Relaxed point defects in BaSr2O3 (P-3m1)

Each is one defect in a periodic cell, named by the atoms that it adds and removes. Nearby atoms may have rearranged, and its site needn't be the most stable one. Unless it was free, the lattice is the bulk crystal's, which may come from another functional.

One interstitial Cu atom (Ba9CuO27Sr18, charge +1), relaxed in r2SCAN:
55
Lattice="-11.1941 0 0 -5.5971 -9.6944 0 -5.5971 3.2315 9.1947" pbc="T T T"
Ba -14.944 -6.485 0.043
Ba -7.444 -6.485 0.042
Ba -13.062 -3.22 0.038
Ba -9.329 -3.22 0.04
Ba -7.481 -0.016 0.04
Ba -3.715 -0.018 0.038
Ba -11.196 -6.47 0.062
O -15.027 -8.682 1.744
O -7.363 -8.683 1.743
O -11.194 -8.629 1.704
O -13.065 -5.387 1.704
O -9.324 -5.389 1.703
O -5.597 -5.353 1.705
O -7.435 -2.177 1.705
O -3.762 -2.179 1.705
O -11.195 -2.026 1.732
Cu -11.195 0.018 2.144
Sr -13.066 -7.548 3.163
Sr -9.322 -7.548 3.164
Sr -14.941 -4.303 3.153
Sr -11.194 -4.313 3.162
Sr -7.45 -4.303 3.153
Sr -5.598 -1.104 3.154
Sr -16.792 -7.319 3.263
Sr -13.241 -1.19 3.257
Sr -9.149 -1.191 3.256
O -11.195 -0.005 4.488
O -11.194 -6.464 4.616
O -14.913 -6.435 4.63
O -7.474 -6.436 4.631
O -13.083 -3.266 4.627
O -9.308 -3.265 4.629
O -16.793 -3.24 4.645
O -7.431 -0.012 4.627
O -3.766 -0.015 4.627
Sr -13.111 -5.364 6.02
Sr -9.278 -5.365 6.019
Sr -5.598 1.008 6.014
Sr -14.946 -2.174 6.143
Sr -11.196 -2.157 6.063
Sr -7.443 -2.172 6.143
Sr -13.054 1.064 6.066
Sr -9.336 1.065 6.067
Sr -16.791 -5.367 6.15
O -11.193 -4.242 7.482
O -13.066 -1.09 7.541
O -9.326 -1.091 7.54
O -14.86 2.108 7.476
O -7.531 2.107 7.475
O -11.196 2.152 7.537
O -18.667 -4.32 7.572
O -14.917 -4.32 7.574
O -16.791 -1.071 7.571
Ba -11.195 -6.482 8.709
Ba -11.195 -0.005 9.185

One interstitial Cu atom (Ba9CuO27Sr18, charge +3, atomic moments summing to 1.8 μB), loosely relaxed in r2SCAN:
55
Lattice="-11.1941 0 0 -5.5971 -9.6944 0 -5.5971 3.2315 9.1947" pbc="T T T"
Ba -11.207 -6.449 0.054
O -15.284 -8.744 1.706
O -7.147 -8.74 1.705
O -11.204 -8.606 1.694
O -13.081 -5.373 1.688
O -9.329 -5.372 1.682
O -5.609 -5.34 1.675
O -3.769 -2.15 1.678
O -7.449 -2.149 1.674
O -11.211 -1.932 1.847
Cu -11.221 -0.09 2.227
Sr -14.962 -4.295 3.119
Sr -7.453 -4.292 3.119
Sr -5.613 -1.077 3.12
Sr -13.03 -7.495 3.172
Sr -9.37 -7.496 3.17
Sr -16.802 -7.228 3.23
Sr -11.201 -4.315 3.163
Sr -13.391 -1.245 3.293
Sr -9.028 -1.237 3.281
O -11.204 -0.059 4.228
O -11.204 -6.455 4.576
O -14.927 -6.443 4.597
O -7.481 -6.442 4.599
O -13.101 -3.249 4.615
O -9.31 -3.241 4.616
O -5.608 -3.211 4.624
O -7.447 0.029 4.612
O -3.775 0.028 4.611
Sr -13.148 -5.326 5.987
Sr -9.264 -5.326 5.983
Sr -11.209 -2.167 6.041
Sr -5.608 1.011 6.003
Sr -16.799 -5.328 6.131
Sr -14.986 -2.171 6.149
Sr -7.423 -2.169 6.148
Sr -13.11 1.107 6.057
Sr -9.298 1.114 6.066
O -11.205 -4.212 7.42
O -13.088 -1.056 7.522
O -9.326 -1.059 7.516
O -14.863 2.13 7.452
O -7.543 2.13 7.459
O -11.211 2.194 7.532
O -18.69 -4.311 7.555
O -14.915 -4.309 7.559
O -16.8 -1.039 7.57
Ba -11.2 -6.407 8.611
Ba -14.932 -6.454 9.192
Ba -18.67 -6.45 9.193
Ba -13.054 -3.199 9.187
Ba -9.352 -3.199 9.187
Ba -14.928 0.033 9.192
Ba -11.2 0.022 9.173
Ba -7.485 0.03 9.192

One interstitial Cu atom (Ba9CuO27Sr18, charge +2, atomic moments summing to 0.9 μB), relaxed in r2SCAN:
55
Lattice="-11.1941 0 0 -5.5971 -9.6944 0 -5.5971 3.2315 9.1947" pbc="T T T"
Ba -14.945 -6.491 0.047
Ba -7.441 -6.493 0.046
Ba -5.595 -3.253 0.015
Ba -13.064 -3.237 0.033
Ba -9.329 -3.236 0.035
Ba -7.475 -0.033 0.034
Ba -3.721 -0.037 0.03
Ba -11.198 -6.476 0.068
O -11.197 -1.744 1.648
O -11.192 -8.627 1.713
O -13.049 -5.389 1.723
O -9.339 -5.391 1.72
O -5.598 -5.388 1.729
O -7.459 -2.178 1.707
O -3.738 -2.176 1.708
O -7.312 -8.751 1.768
O -15.08 -8.747 1.768
Cu -11.194 0.18 1.96
Sr -14.937 -4.289 3.147
Sr -7.455 -4.29 3.147
Sr -5.599 -1.121 3.138
Sr -13.054 -7.559 3.181
Sr -9.334 -7.557 3.184
Sr -11.193 -4.38 3.205
Sr -13.212 -1.188 3.279
Sr -9.177 -1.188 3.279
Sr -16.792 -7.258 3.382
O -11.194 0.014 4.514
O -11.195 -6.469 4.622
O -14.903 -6.43 4.637
O -7.484 -6.43 4.64
O -13.059 -3.263 4.617
O -9.331 -3.26 4.62
O -14.95 -0.029 4.614
O -7.442 -0.027 4.617
O -16.793 -3.247 4.66
Sr -13.146 -5.346 6.01
Sr -9.245 -5.348 6.008
Sr -5.597 0.953 5.975
Sr -14.944 -2.178 6.146
Sr -11.198 -2.161 6.087
Sr -7.443 -2.177 6.148
Sr -13.047 1.048 6.077
Sr -9.346 1.05 6.08
Sr -16.79 -5.344 6.182
O -7.557 2.082 7.45
O -11.193 -4.229 7.489
O -14.831 2.083 7.452
O -18.677 -4.329 7.577
O -14.907 -4.325 7.58
O -16.791 -1.061 7.563
O -13.084 -1.103 7.586
O -9.309 -1.104 7.581
O -11.198 2.152 7.565
Ba -11.195 -6.534 8.499
